Relaxed point defects in ZrO2 (P42/nmc)

Each is one defect in a periodic cell, named by the atoms that it adds and removes. Nearby atoms may have rearranged, and its site needn't be the most stable one. Unless it was free, the lattice is the bulk crystal's, which may come from another functional.

One interstitial C atom (CO96Zr48, charge +3, atomic moments summing to 0.8 μB), relaxed in r2SCAN:
145
Lattice="0 -7.2029 10.4561 7.2029 -10.8044 0 7.2029 10.8044 0" pbc="T T T"
O 4.496 0.899 0.207
O 11.668 0.898 0.236
O 8.114 4.516 0.245
O 7.486 -9.818 0.328
O 4.558 -6.265 0.263
O 7.996 -6.249 0.311
O 8.129 -2.662 0.254
O 11.646 -2.72 0.259
O 4.367 -2.594 0.27
O 8.123 0.929 0.256
O 4.451 4.47 0.275
O 8.122 8.072 0.267
C 6.828 -8.668 0.508
Zr 4.641 2.671 1.24
Zr 11.748 -4.507 1.329
Zr 4.526 -4.42 1.276
Zr 8.133 -4.407 1.31
Zr 0.933 -0.994 1.331
Zr 8.171 -0.863 1.313
Zr 11.732 -0.909 1.25
Zr 8.071 2.727 1.28
Zr 11.463 2.73 1.286
Zr 8.165 6.277 1.315
Zr 4.555 -0.85 1.361
Zr 8.504 -7.823 1.606
O 6.369 -8.325 1.739
O 6.355 -0.936 2.332
O 13.53 -0.797 2.34
O 6.381 6.449 2.308
O 2.767 -4.52 2.368
O 6.32 -4.528 2.382
O 9.905 -4.527 2.364
O 2.718 -0.827 2.356
O 9.966 -0.848 2.359
O 6.332 2.732 2.367
O 9.802 2.725 2.394
O 3.052 2.821 2.532
O 8.225 -9.666 2.865
O 4.574 -6.481 2.875
O 4.536 -2.67 2.878
O 8.151 -2.683 2.87
O 11.734 -2.677 2.865
O 0.963 -2.594 2.866
O 4.587 0.84 2.862
O 8.123 0.873 2.873
O 11.733 1.071 2.878
O 8.135 4.572 2.872
O 4.629 4.725 2.913
O 8.157 -6.361 2.97
Zr 6.356 -9.949 3.902
Zr 2.749 -6.277 3.929
Zr 9.95 -2.651 3.926
Zr 13.536 -2.706 3.901
Zr 6.347 -2.619 3.916
Zr 2.79 0.915 3.948
Zr 6.363 0.928 3.94
Zr 9.943 0.916 3.915
Zr 6.38 4.524 3.948
Zr 10.072 -6.214 3.992
Zr 6.301 -6.14 4.008
Zr 2.75 -2.678 3.958
O 6.35 -8.067 4.745
O 13.567 -4.474 4.932
O 6.336 2.72 4.948
O 6.365 -11.702 4.96
O 9.897 -8.058 5.017
O 2.765 -4.489 4.976
O 6.302 -4.388 5.015
O 9.944 -4.436 5.003
O 2.709 -0.87 4.979
O 6.333 -0.859 4.976
O 9.964 -0.868 4.975
O 9.976 2.719 4.982
O 4.595 -9.901 5.476
O 8.107 -9.892 5.472
O 4.586 -6.255 5.483
O 11.712 -6.284 5.472
O 8.075 -6.226 5.526
O 0.957 -2.699 5.498
O 8.149 -2.654 5.485
O 11.76 -2.673 5.478
O 4.492 -2.65 5.501
O 4.496 0.916 5.472
O 8.157 0.923 5.484
O 8.172 4.508 5.49
Zr 8.123 -11.681 6.516
Zr 4.531 -8.096 6.474
Zr 8.145 -8.069 6.477
Zr 11.641 -8.1 6.51
Zr 0.901 -4.483 6.535
Zr 11.71 -4.457 6.53
Zr 4.525 -4.442 6.546
Zr 4.494 -0.871 6.549
Zr 8.131 -0.872 6.54
Zr 11.723 -0.878 6.528
Zr 8.17 2.712 6.522
Zr 8.137 -4.438 6.56
O 6.332 -8.096 7.503
O 13.504 -4.678 7.468
O 6.3 2.689 7.499
O 9.9 -11.753 7.594
O 6.322 -11.739 7.597
O 9.875 -8.16 7.592
O 2.774 -8.104 7.583
O 2.715 -4.517 7.619
O 6.333 -4.463 7.598
O 9.929 -4.469 7.612
O 6.313 -0.92 7.579
O 9.937 -0.9 7.585
O 11.624 -6.388 8.031
O 8.077 -13.57 8.133
O 4.518 -9.898 8.104
O 8.103 -9.942 8.089
O 0.942 -6.385 8.13
O 4.56 -6.28 8.061
O 8.134 -6.292 8.104
O 4.493 -2.718 8.123
O 8.128 -2.669 8.105
O 11.75 -2.723 8.094
O 4.499 0.882 8.087
O 8.113 0.913 8.101
Zr 13.451 -6.529 8.899
Zr 6.326 -9.813 9.09
Zr 2.8 -6.262 9.058
Zr 6.357 -6.291 9.11
Zr 6.318 -2.694 9.115
Zr 9.938 -2.653 9.124
Zr 6.294 0.816 9.126
Zr 6.306 -13.31 9.153
Zr 9.9 -9.91 9.155
Zr 2.701 -9.838 9.166
Zr 9.906 -6.304 9.167
Zr 2.684 -2.701 9.161
O 6.173 -15.384 9.925
O 13.444 -8.208 10.126
O 9.854 -11.725 10.192
O 6.244 -11.57 10.21
O 6.312 -8.071 10.166
O 9.897 -8.099 10.195
O 2.435 -7.95 10.189
O 6.324 -4.498 10.196
O 9.923 -4.467 10.225
O 6.26 -0.931 10.198
O 9.938 -0.879 10.184
O 2.583 -4.553 10.307

One interstitial B atom (BO40Zr20, charge +3), loosely relaxed in r2SCAN:
61
Lattice="3.6015 7.2029 -5.2281 3.6015 7.2029 5.2281 7.2029 -3.6015 -5.2281" pbc="T T T"
O 9.867 2.682 -8.048
O 8.101 4.529 -7.648
Zr 6.277 4.471 -6.564
Zr 9.878 4.527 -6.517
O 6.31 6.203 -5.626
O 6.277 2.695 -5.433
O 9.935 2.704 -5.433
O 9.786 6.415 -5.446
O 13.715 10.08 -5.407
O 11.781 8.205 -5.063
O 8.089 0.936 -5.032
O 4.453 4.467 -4.977
O 8.122 4.459 -5.032
O 5.054 8.1 -4.725
O 7.557 8.105 -4.723
Zr 8.01 -0.815 -3.955
Zr 8.106 2.695 -4.009
Zr 8.197 6.213 -3.96
Zr 4.585 2.633 -3.911
Zr 4.415 6.208 -3.893
Zr 11.775 6.382 -3.942
B 6.305 8.103 -3.927
Zr 8.193 9.999 -3.893
Zr 11.709 9.903 -3.842
O 6.307 6.85 -3.128
O 6.302 9.355 -3.13
O 2.753 2.71 -2.956
O 6.265 -0.849 -2.876
O 9.94 6.252 -2.877
O 6.407 2.627 -2.79
O 9.805 2.776 -2.79
O 9.946 9.918 -2.82
O 8.282 0.694 -2.446
O 4.618 4.62 -2.406
O 7.929 4.709 -2.444
O 11.712 8.073 -2.42
O 7.992 11.586 -2.406
O 4.545 0.924 -2.276
O 4.405 8.107 -2.227
O 8.205 8.105 -2.225
Zr 6.453 0.843 -1.456
Zr 9.76 4.557 -1.456
Zr 2.703 0.899 -1.398
Zr 2.731 4.53 -1.335
Zr 9.937 8.075 -1.289
Zr 6.249 4.355 -1.168
Zr 6.305 8.104 -1.228
Zr 6.361 11.851 -1.171
O 2.707 2.798 -0.398
O 6.323 6.263 -0.348
O 6.284 9.945 -0.348
O 6.098 2.524 -0.179
O 10.026 6.187 -0.218
O 8.03 4.398 0.167
O 4.555 4.536 0.252
O 8.112 8.054 0.332
O 4.492 8.152 0.331
Zr 8.036 6.22 1.285
Zr 4.424 6.368 1.315
O 6.255 6.292 2.273
O 4.464 8.084 2.951

One interstitial B atom (BO40Zr20, charge +2, atomic moments summing to 0.7 μB), loosely relaxed in r2SCAN:
61
Lattice="3.6015 7.2029 -5.2281 3.6015 7.2029 5.2281 7.2029 -3.6015 -5.2281" pbc="T T T"
O 9.863 2.676 -8.046
O 8.097 4.529 -7.642
Zr 6.265 4.464 -6.559
Zr 9.87 4.54 -6.523
O 6.329 6.2 -5.625
O 9.798 6.415 -5.454
O 6.277 2.69 -5.44
O 9.935 2.709 -5.441
O 13.743 10.102 -5.366
O 8.081 0.942 -5.035
O 4.463 4.469 -4.982
O 8.129 4.455 -5.035
O 11.77 8.172 -5.029
O 5.057 8.09 -4.726
O 7.553 8.115 -4.724
Zr 8 -0.825 -3.974
Zr 8.106 2.697 -4.001
Zr 8.208 6.223 -3.978
Zr 4.569 2.639 -3.925
Zr 4.427 6.198 -3.876
Zr 11.766 6.366 -3.926
B 6.305 8.103 -3.927
Zr 11.708 9.902 -3.851
Zr 8.184 10.007 -3.875
O 6.317 6.855 -3.126
O 6.292 9.352 -3.128
O 2.75 2.703 -2.953
O 6.27 -0.857 -2.871
O 9.935 6.263 -2.872
O 6.377 2.636 -2.824
O 9.836 2.764 -2.823
O 9.951 9.926 -2.818
O 8.302 0.664 -2.485
O 7.908 4.738 -2.485
O 4.619 4.61 -2.399
O 11.717 8.074 -2.412
O 7.992 11.596 -2.398
O 4.552 0.93 -2.266
O 4.402 8.089 -2.229
O 8.207 8.127 -2.226
Zr 6.5 0.889 -1.454
Zr 9.711 4.512 -1.456
Zr 2.703 0.9 -1.401
Zr 2.743 4.537 -1.331
Zr 9.944 8.061 -1.295
Zr 6.294 4.306 -1.169
Zr 6.305 8.104 -1.224
Zr 6.315 11.9 -1.171
O 2.686 2.801 -0.398
O 6.33 6.254 -0.357
O 6.278 9.952 -0.358
O 10.014 6.186 -0.226
O 6.069 2.504 -0.139
O 8.041 4.43 0.199
O 4.544 4.532 0.247
O 4.5 8.149 0.327
O 8.106 8.056 0.328
Zr 8.045 6.236 1.301
Zr 4.44 6.361 1.301
O 6.258 6.3 2.276
O 4.457 8.079 2.961

One interstitial B atom (BO96Zr48, charge +1), relaxed in r2SCAN:
145
Lattice="0 -7.2029 10.4561 7.2029 -10.8044 0 7.2029 10.8044 0" pbc="T T T"
O 4.554 -2.651 0.249
O 11.733 0.897 0.247
O 4.62 -6.328 0.287
O 8.126 -6.289 0.269
O 8.225 -2.75 0.259
O 11.793 -2.706 0.292
O 8.244 0.868 0.269
O 5.23 1.031 0.317
O 4.67 4.422 0.265
O 8.296 4.578 0.322
O 8.202 8.13 0.293
O 1.307 0.8 0.474
B 2.603 0.208 0.828
Zr 4.68 -0.761 1.221
Zr 11.681 -4.575 1.299
Zr 4.468 -4.461 1.265
Zr 8.037 -4.501 1.33
Zr 8.104 -0.933 1.263
Zr 11.581 -0.916 1.273
Zr 4.339 2.557 1.328
Zr 8.034 2.713 1.287
Zr 11.618 2.703 1.337
Zr 8.079 6.305 1.328
Zr 7.998 -8.026 1.358
Zr 0.582 -1.03 1.459
O 2.596 -0.664 2.021
O 9.853 -4.588 2.308
O 6.243 -4.455 2.347
O 6.254 2.742 2.306
O 9.863 2.759 2.348
O 6.236 -8.09 2.366
O 9.784 -8.13 2.413
O 2.68 -4.42 2.356
O 6.378 -0.864 2.38
O 9.866 -0.917 2.369
O 6.292 6.322 2.36
O 13.278 -0.968 2.461
O 7.953 -9.997 2.935
O 4.445 -6.273 2.884
O 8.021 -6.32 2.865
O 11.615 -2.819 2.911
O 8.068 -2.741 2.871
O 0.845 -2.593 2.916
O 4.438 -2.559 2.855
O 4.478 0.891 2.901
O 8.085 0.971 2.883
O 11.627 0.951 2.88
O 4.442 4.493 2.871
O 8.061 4.532 2.906
Zr 2.652 -6.343 3.923
Zr 6.222 -6.297 3.933
Zr 9.849 -6.293 3.907
Zr 2.689 -2.794 3.949
Zr 6.236 -2.677 3.893
Zr 9.839 -2.699 3.92
Zr 2.605 0.922 3.926
Zr 6.289 0.91 3.911
Zr 9.847 0.901 3.938
Zr 6.241 4.47 3.893
Zr 6.194 -9.906 3.975
Zr 13.395 -2.736 3.968
O 2.637 -0.916 4.811
O 6.234 -4.478 4.931
O 6.297 -11.719 5.009
O 6.274 -8.102 4.975
O 9.863 -8.093 4.972
O 2.688 -4.538 4.967
O 9.875 -4.496 4.957
O 13.477 -4.535 4.981
O 6.253 -0.89 4.964
O 9.88 -0.91 4.97
O 6.267 2.693 4.959
O 9.884 2.687 4.969
O 4.493 -9.912 5.511
O 8.104 -9.9 5.512
O 4.499 -6.315 5.495
O 8.07 -6.285 5.469
O 11.663 -6.309 5.48
O 0.889 -2.735 5.508
O 4.447 -2.694 5.465
O 8.068 -2.69 5.485
O 11.709 -2.701 5.51
O 4.439 0.898 5.492
O 8.081 0.898 5.51
O 8.089 4.485 5.533
Zr 8.095 -11.717 6.509
Zr 4.535 -8.105 6.547
Zr 8.132 -8.089 6.529
Zr 11.684 -8.119 6.512
Zr 0.863 -4.511 6.535
Zr 4.548 -4.504 6.505
Zr 8.137 -4.495 6.512
Zr 11.685 -4.513 6.519
Zr 4.541 -0.89 6.506
Zr 8.127 -0.913 6.543
Zr 11.726 -0.91 6.568
Zr 8.107 2.685 6.554
O 9.922 -11.715 7.504
O 2.707 -4.511 7.533
O 6.345 -4.512 7.518
O 6.322 -11.725 7.595
O 9.918 -8.168 7.577
O 6.337 -8.071 7.577
O 2.716 -8.038 7.557
O 13.466 -4.5 7.593
O 9.908 -4.433 7.575
O 6.317 -0.852 7.578
O 9.915 -0.814 7.582
O 6.28 2.731 7.591
O 8.21 -6.307 8.049
O 8.122 -13.53 8.119
O 4.536 -9.869 8.096
O 8.117 -9.937 8.103
O 11.662 -6.293 8.065
O 4.567 -6.246 8.106
O 4.541 -2.713 8.066
O 11.719 -2.657 8.132
O 8.135 -2.614 8.095
O 4.535 0.892 8.116
O 8.125 0.973 8.145
O 0.87 -6.272 8.17
Zr 2.729 -6.168 8.984
Zr 6.322 -9.93 9.14
Zr 9.915 -9.93 9.112
Zr 6.414 -6.271 9.1
Zr 13.407 -6.32 9.078
Zr 2.745 -2.684 9.101
Zr 6.318 -2.668 9.135
Zr 6.323 -13.527 9.17
Zr 2.748 -9.893 9.154
Zr 9.901 -6.293 9.182
Zr 9.906 -2.694 9.155
Zr 6.315 0.898 9.151
O 6.775 -4.417 9.997
O 10.056 -11.739 10.141
O 2.907 -7.972 10.117
O 6.509 -15.414 10.192
O 6.336 -11.703 10.196
O 6.46 -8.165 10.177
O 9.969 -8.133 10.175
O 9.991 -4.49 10.181
O 2.825 -4.449 10.151
O 6.394 -0.883 10.192
O 10.047 -0.87 10.165
O 13.599 -8.055 10.251

One interstitial Ni atom (NiO40Zr20, charge +2, atomic moments summing to 1.9 μB), loosely relaxed in r2SCAN:
61
Lattice="3.6015 7.2029 -5.2281 3.6015 7.2029 5.2281 7.2029 -3.6015 -5.2281" pbc="T T T"
O 9.919 2.748 -8.123
O 8.115 4.497 -7.647
Zr 6.319 4.472 -6.566
Zr 9.96 4.499 -6.576
O 6.3 6.223 -5.555
O 6.254 2.69 -5.508
O 9.942 2.712 -5.507
O 9.854 6.329 -5.499
O 13.607 9.923 -5.514
O 8.054 0.965 -5.086
O 4.473 4.429 -5.063
O 8.141 4.442 -5.081
O 11.708 8.151 -5.049
O 4.762 8.101 -4.774
O 7.838 8.104 -4.779
Zr 8.042 -0.752 -4.012
Zr 8.113 2.7 -3.974
Zr 4.453 6.143 -4.006
Zr 8.165 6.158 -4.008
Zr 8.173 10.053 -3.996
Zr 4.526 2.685 -3.887
Zr 11.711 6.39 -3.895
Zr 11.718 9.898 -3.928
Ni 6.301 8.113 -3.458
O 6.307 6.178 -2.988
O 6.306 10.052 -3.012
O 6.332 -0.95 -2.877
O 2.695 2.642 -2.897
O 6.337 2.726 -2.883
O 9.88 2.677 -2.881
O 9.872 6.365 -2.879
O 9.909 9.856 -2.896
O 8.1 0.898 -2.45
O 4.484 4.48 -2.44
O 8.113 4.507 -2.447
O 11.707 8.108 -2.423
O 8.137 11.723 -2.437
O 4.55 0.922 -2.26
O 4.676 8.104 -2.222
O 7.936 8.139 -2.226
Zr 6.375 0.893 -1.36
Zr 6.282 4.475 -1.358
Zr 9.841 4.502 -1.357
Zr 9.863 8.106 -1.35
Zr 6.332 11.716 -1.362
Zr 2.702 0.901 -1.323
Zr 2.697 4.529 -1.341
Zr 6.306 8.092 -0.908
O 6.201 2.677 -0.288
O 2.679 2.776 -0.34
O 9.958 6.271 -0.273
O 6.333 6.225 -0.198
O 6.264 9.966 -0.213
O 8.106 4.448 0.181
O 4.518 4.562 0.166
O 4.491 8.129 0.367
O 8.113 8.062 0.366
Zr 8.102 6.205 1.334
Zr 4.491 6.302 1.344
O 6.318 6.362 2.341
O 4.458 8.097 2.967

One interstitial Ni atom (NiO40Zr20, charge +4), loosely relaxed in r2SCAN:
61
Lattice="3.6015 7.2029 -5.2281 3.6015 7.2029 5.2281 7.2029 -3.6015 -5.2281" pbc="T T T"
O 9.929 2.772 -8.101
O 8.102 4.486 -7.693
Zr 6.292 4.476 -6.597
Zr 9.933 4.49 -6.567
O 6.359 6.201 -5.594
O 6.242 2.709 -5.492
O 9.967 2.692 -5.492
O 9.84 6.366 -5.494
O 13.687 9.987 -5.496
O 8.008 0.991 -5.17
O 8.199 4.411 -5.168
O 4.478 4.431 -5.086
O 11.728 8.204 -5.107
O 4.941 8.088 -4.626
O 7.664 8.117 -4.627
Zr 8.032 -0.704 -4.076
Zr 8.179 6.107 -4.074
Zr 8.108 2.701 -4.007
Zr 4.438 6.114 -3.995
Zr 8.177 10.088 -3.994
Zr 4.563 2.697 -3.871
Zr 11.716 6.438 -3.892
Zr 11.711 9.902 -3.897
Ni 6.304 8.103 -3.344
O 6.329 6.275 -3.07
O 6.281 9.931 -3.076
O 6.371 -0.996 -2.87
O 2.717 2.648 -2.908
O 6.366 2.664 -2.853
O 9.848 2.736 -2.853
O 9.837 6.4 -2.871
O 9.887 9.83 -2.873
O 8.18 0.858 -2.541
O 4.537 4.503 -2.472
O 8.033 4.544 -2.538
O 11.714 8.117 -2.465
O 8.076 11.701 -2.473
O 4.561 0.889 -2.203
O 4.809 8.035 -2.181
O 7.799 8.177 -2.181
Zr 6.443 0.873 -1.436
Zr 2.72 4.528 -1.369
Zr 9.772 4.527 -1.437
Zr 2.703 0.9 -1.329
Zr 6.278 4.421 -1.29
Zr 9.882 8.113 -1.344
Zr 6.333 11.785 -1.293
Zr 6.305 8.102 -0.742
O 2.636 2.799 -0.372
O 6.127 2.617 -0.268
O 9.974 6.238 -0.266
O 6.361 6.191 -0.179
O 6.242 10.013 -0.182
O 8.086 4.4 0.122
O 4.524 4.566 0.143
O 4.453 8.149 0.39
O 8.154 8.055 0.391
Zr 8.096 6.163 1.336
Zr 4.448 6.302 1.354
O 6.293 6.352 2.323
O 4.448 8.118 3.022

One interstitial Ni atom (NiO40Zr20, charge +3, atomic moments summing to 1 μB), loosely relaxed in r2SCAN:
61
Lattice="3.6015 7.2029 -5.2281 3.6015 7.2029 5.2281 7.2029 -3.6015 -5.2281" pbc="T T T"
O 9.924 2.753 -8.118
O 8.111 4.487 -7.674
Zr 6.294 4.473 -6.591
Zr 9.95 4.488 -6.577
O 6.315 6.206 -5.578
O 6.247 2.697 -5.499
O 9.962 2.701 -5.499
O 9.858 6.336 -5.504
O 13.636 9.953 -5.509
O 8.041 0.974 -5.131
O 4.478 4.433 -5.079
O 8.163 4.425 -5.131
O 11.713 8.173 -5.079
O 4.838 8.101 -4.707
O 7.779 8.103 -4.718
Zr 8.022 -0.743 -4.057
Zr 8.183 6.142 -4.061
Zr 8.107 2.698 -4.003
Zr 4.446 6.144 -4.02
Zr 8.176 10.052 -4.015
Zr 4.548 2.696 -3.877
Zr 11.72 6.411 -3.888
Zr 11.714 9.901 -3.914
Ni 6.306 8.112 -3.345
O 6.29 9.933 -3.065
O 6.32 6.296 -3.048
O 6.341 -0.962 -2.881
O 2.714 2.671 -2.895
O 6.359 2.674 -2.866
O 9.853 2.725 -2.866
O 9.859 6.375 -2.881
O 9.899 9.851 -2.89
O 8.156 0.852 -2.498
O 4.538 4.512 -2.465
O 8.052 4.551 -2.499
O 8.079 11.694 -2.463
O 11.708 8.116 -2.446
O 4.549 0.898 -2.225
O 4.712 8.08 -2.167
O 7.889 8.166 -2.172
Zr 6.41 0.872 -1.407
Zr 2.719 4.525 -1.364
Zr 9.799 4.524 -1.409
Zr 9.868 8.114 -1.352
Zr 2.702 0.9 -1.303
Zr 6.285 4.438 -1.31
Zr 6.325 11.76 -1.313
Zr 6.301 8.097 -0.81
O 2.684 2.791 -0.359
O 6.18 2.649 -0.282
O 9.956 6.263 -0.278
O 6.347 6.203 -0.185
O 6.255 9.995 -0.192
O 8.1 4.426 0.148
O 4.525 4.56 0.151
O 4.49 8.135 0.412
O 8.117 8.063 0.405
Zr 8.09 6.187 1.338
Zr 4.462 6.295 1.351
O 6.295 6.332 2.339
O 4.458 8.115 3.008

One interstitial Ni atom (NiO96Zr48), relaxed in r2SCAN:
145
Lattice="0 -7.2029 10.4561 7.2029 -10.8044 0 7.2029 10.8044 0" pbc="T T T"
O 4.524 -2.75 0.24
O 8.113 8.08 0.242
O 4.506 -6.313 0.259
O 8.103 -6.303 0.264
O 8.107 -2.703 0.278
O 11.696 -2.704 0.278
O 0.858 0.894 0.307
O 4.547 0.909 0.313
O 8.103 0.893 0.265
O 11.703 0.892 0.266
O 4.511 4.51 0.264
O 8.104 4.497 0.26
Ni 2.69 0.601 1.038
Zr 8.102 -8.083 1.317
Zr 4.504 -4.532 1.298
Zr 8.101 -4.51 1.31
Zr 11.705 -4.506 1.315
Zr 0.782 -0.992 1.34
Zr 4.603 -1 1.31
Zr 8.121 -0.904 1.302
Zr 11.673 -0.905 1.3
Zr 4.502 2.728 1.32
Zr 8.099 2.699 1.301
Zr 11.707 2.694 1.304
Zr 8.103 6.284 1.293
O 2.701 -4.475 2.328
O 6.295 -4.491 2.337
O 9.902 -4.51 2.342
O 2.701 -0.959 2.298
O 9.9 -0.896 2.348
O 6.307 2.718 2.35
O 9.903 2.718 2.321
O 6.311 6.318 2.335
O 6.298 -8.093 2.351
O 9.902 -7.942 2.377
O 6.347 -0.89 2.379
O 13.445 -0.893 2.391
O 8.09 -9.896 2.927
O 4.498 -6.291 2.867
O 8.08 -6.264 2.895
O 0.873 -2.685 2.879
O 4.525 -2.687 2.873
O 8.111 -2.711 2.888
O 11.692 -2.715 2.889
O 4.508 0.926 2.926
O 8.109 0.923 2.875
O 11.693 0.924 2.875
O 4.524 4.544 2.897
O 8.107 4.517 2.867
Zr 6.285 -9.894 3.932
Zr 2.7 -6.294 3.909
Zr 6.293 -6.295 3.915
Zr 9.903 -6.3 3.919
Zr 2.702 -2.688 3.903
Zr 6.319 -2.695 3.929
Zr 9.9 -2.704 3.927
Zr 13.481 -2.699 3.936
Zr 2.7 0.917 3.933
Zr 6.311 0.91 3.927
Zr 9.9 0.908 3.914
Zr 6.314 4.507 3.914
O 2.702 -4.487 4.927
O 2.701 -0.889 4.944
O 9.904 2.707 4.92
O 6.3 -11.7 4.971
O 6.295 -8.09 4.964
O 9.903 -8.099 4.975
O 6.3 -4.497 4.957
O 9.904 -4.487 4.967
O 13.508 -4.501 4.959
O 6.305 -0.894 4.966
O 9.906 -0.898 4.953
O 6.311 2.713 4.964
O 4.504 -9.9 5.486
O 8.095 -9.896 5.519
O 4.495 -6.293 5.476
O 8.108 -6.298 5.503
O 11.7 -6.3 5.504
O 0.903 -2.692 5.485
O 4.5 -2.69 5.482
O 8.097 -2.697 5.497
O 11.715 -2.699 5.498
O 4.509 0.908 5.519
O 8.105 0.903 5.487
O 8.113 4.511 5.477
Zr 8.105 -11.701 6.532
Zr 4.525 -8.097 6.511
Zr 8.111 -8.097 6.541
Zr 11.702 -8.097 6.542
Zr 0.89 -4.491 6.512
Zr 4.522 -4.491 6.511
Zr 8.111 -4.498 6.533
Zr 11.704 -4.501 6.535
Zr 4.505 -0.897 6.532
Zr 8.105 -0.894 6.529
Zr 11.711 -0.894 6.53
Zr 8.09 2.708 6.512
O 2.705 -8.079 7.495
O 2.706 -4.51 7.526
O 6.307 -11.704 7.573
O 9.907 -11.698 7.562
O 6.312 -8.109 7.578
O 9.906 -8.098 7.584
O 6.313 -4.487 7.564
O 9.907 -4.509 7.571
O 13.504 -4.496 7.565
O 6.305 -0.896 7.57
O 9.908 -0.9 7.558
O 6.3 2.697 7.58
O 8.108 -13.511 8.099
O 4.509 -9.906 8.086
O 8.11 -9.908 8.122
O 0.874 -6.299 8.08
O 4.545 -6.29 8.073
O 8.104 -6.3 8.117
O 11.711 -6.302 8.118
O 4.504 -2.702 8.1
O 8.109 -2.694 8.107
O 11.707 -2.698 8.107
O 4.502 0.899 8.123
O 8.106 0.904 8.091
Zr 2.714 -6.287 9.002
Zr 6.31 -13.515 9.141
Zr 2.708 -9.925 9.123
Zr 6.304 -9.924 9.138
Zr 9.907 -6.303 9.147
Zr 2.704 -2.695 9.142
Zr 6.304 -2.704 9.141
Zr 9.908 -2.708 9.14
Zr 6.308 0.887 9.136
Zr 9.907 -9.912 9.154
Zr 6.317 -6.304 9.155
Zr 13.503 -6.308 9.153
O 2.762 -8.117 10.053
O 2.705 -4.486 10.137
O 6.296 -15.311 10.18
O 6.322 -11.72 10.176
O 9.903 -11.707 10.184
O 6.302 -8.119 10.198
O 9.905 -8.105 10.192
O 13.503 -8.122 10.205
O 6.318 -4.5 10.179
O 9.904 -4.508 10.176
O 6.304 -0.903 10.177
O 9.906 -0.916 10.174

One interstitial Ni atom (NiO96Zr48, charge +1, atomic moments summing to 1 μB), relaxed in r2SCAN:
145
Lattice="0 -7.2029 10.4561 7.2029 -10.8044 0 7.2029 10.8044 0" pbc="T T T"
O 8.025 -6.199 0.224
O 8.046 0.894 0.241
O 8.037 7.998 0.225
O 4.482 -6.312 0.267
O 4.414 -2.717 0.258
O 11.688 -2.703 0.29
O 8.016 -2.644 0.281
O 0.763 0.897 0.323
O 11.72 0.896 0.261
O 8.026 4.435 0.26
O 4.419 4.509 0.263
O 4.154 0.901 0.454
Zr 8.011 -7.968 1.226
Zr 0.81 -1.038 1.23
Zr 4.505 -4.524 1.298
Zr 11.704 -4.489 1.306
Zr 8.099 -4.432 1.323
Zr 4.57 -0.983 1.337
Zr 8.14 -0.871 1.334
Zr 11.707 -0.901 1.306
Zr 8.137 2.665 1.323
Zr 11.709 2.694 1.301
Zr 4.57 2.78 1.342
Zr 8.093 6.226 1.31
Ni 2.532 0.897 1.677
O 9.875 -8.003 2.25
O 2.701 -4.479 2.331
O 6.289 -4.467 2.342
O 2.675 -1.008 2.252
O 9.917 2.693 2.343
O 6.291 6.26 2.348
O 6.288 -8.12 2.353
O 9.904 -4.53 2.354
O 6.339 -0.914 2.368
O 9.917 -0.902 2.364
O 13.492 -0.892 2.359
O 6.342 2.714 2.366
O 4.509 -6.293 2.882
O 8.073 -6.291 2.855
O 0.871 -2.723 2.85
O 4.515 -2.671 2.889
O 8.127 -2.716 2.893
O 11.709 -2.718 2.887
O 8.13 0.896 2.868
O 11.723 0.895 2.879
O 4.511 4.461 2.897
O 8.13 4.509 2.879
O 8.199 -9.912 2.954
O 4.543 0.899 3.013
Zr 6.348 -9.911 3.891
Zr 2.716 -6.308 3.923
Zr 6.305 -6.316 3.943
Zr 9.882 -6.283 3.894
Zr 2.684 -2.735 3.884
Zr 6.312 -2.711 3.944
Zr 9.918 -2.702 3.933
Zr 13.508 -2.702 3.934
Zr 9.938 0.897 3.932
Zr 6.317 4.499 3.938
Zr 6.34 0.893 3.951
Zr 2.767 0.889 4.16
O 2.725 -4.51 4.936
O 9.931 2.702 4.944
O 6.343 -11.694 4.963
O 6.355 -8.13 4.96
O 9.944 -8.057 4.992
O 6.337 -4.514 4.957
O 9.909 -4.504 4.96
O 13.521 -4.5 4.96
O 2.74 -0.969 4.992
O 6.31 -0.899 4.986
O 9.927 -0.905 4.966
O 6.303 2.692 4.983
O 4.512 -9.907 5.483
O 4.539 -6.317 5.512
O 8.115 -6.306 5.477
O 11.746 -6.286 5.503
O 0.903 -2.715 5.47
O 4.555 -2.729 5.501
O 8.114 -2.696 5.501
O 11.729 -2.697 5.494
O 8.131 0.898 5.486
O 8.105 4.494 5.488
O 8.18 -9.915 5.559
O 4.487 0.891 5.592
Zr 8.093 -11.746 6.549
Zr 4.493 -8.124 6.535
Zr 8.11 -8.092 6.545
Zr 0.891 -4.513 6.53
Zr 4.505 -4.512 6.54
Zr 8.122 -4.497 6.518
Zr 11.723 -4.495 6.537
Zr 8.101 -0.893 6.538
Zr 11.695 -0.895 6.531
Zr 8.093 2.695 6.538
Zr 11.724 -8.067 6.564
Zr 4.506 -0.948 6.566
O 2.699 -8.084 7.532
O 2.698 -4.518 7.524
O 6.291 -11.696 7.577
O 9.896 -11.698 7.59
O 6.306 -8.074 7.575
O 9.916 -8.113 7.595
O 6.32 -4.529 7.576
O 9.92 -4.516 7.571
O 13.505 -4.501 7.577
O 6.31 -0.933 7.595
O 9.903 -0.911 7.569
O 6.312 2.694 7.596
O 8.087 -13.491 8.077
O 4.487 -9.888 8.094
O 8.082 -9.882 8.146
O 0.879 -6.299 8.101
O 8.133 -6.314 8.086
O 11.718 -6.32 8.112
O 4.488 -2.717 8.11
O 8.098 -2.733 8.114
O 11.694 -2.7 8.102
O 8.091 0.88 8.079
O 4.499 -6.293 8.174
O 4.499 0.874 8.15
Zr 6.29 -13.462 9.13
Zr 2.68 -9.942 9.14
Zr 9.901 -9.891 9.142
Zr 2.683 -6.302 9.127
Zr 6.361 -6.304 9.088
Zr 9.939 -6.316 9.137
Zr 2.677 -2.664 9.144
Zr 6.292 -2.737 9.147
Zr 9.903 -2.729 9.135
Zr 6.297 0.848 9.139
Zr 6.278 -9.874 9.15
Zr 13.528 -6.311 9.172
O 2.521 -8.142 10.092
O 2.511 -4.465 10.091
O 6.288 -15.268 10.176
O 6.224 -11.665 10.178
O 9.851 -11.666 10.204
O 9.892 -8.093 10.215
O 13.491 -8.149 10.188
O 6.133 -8.05 10.195
O 6.143 -4.56 10.197
O 9.891 -4.525 10.194
O 6.238 -0.951 10.191
O 9.851 -0.95 10.18
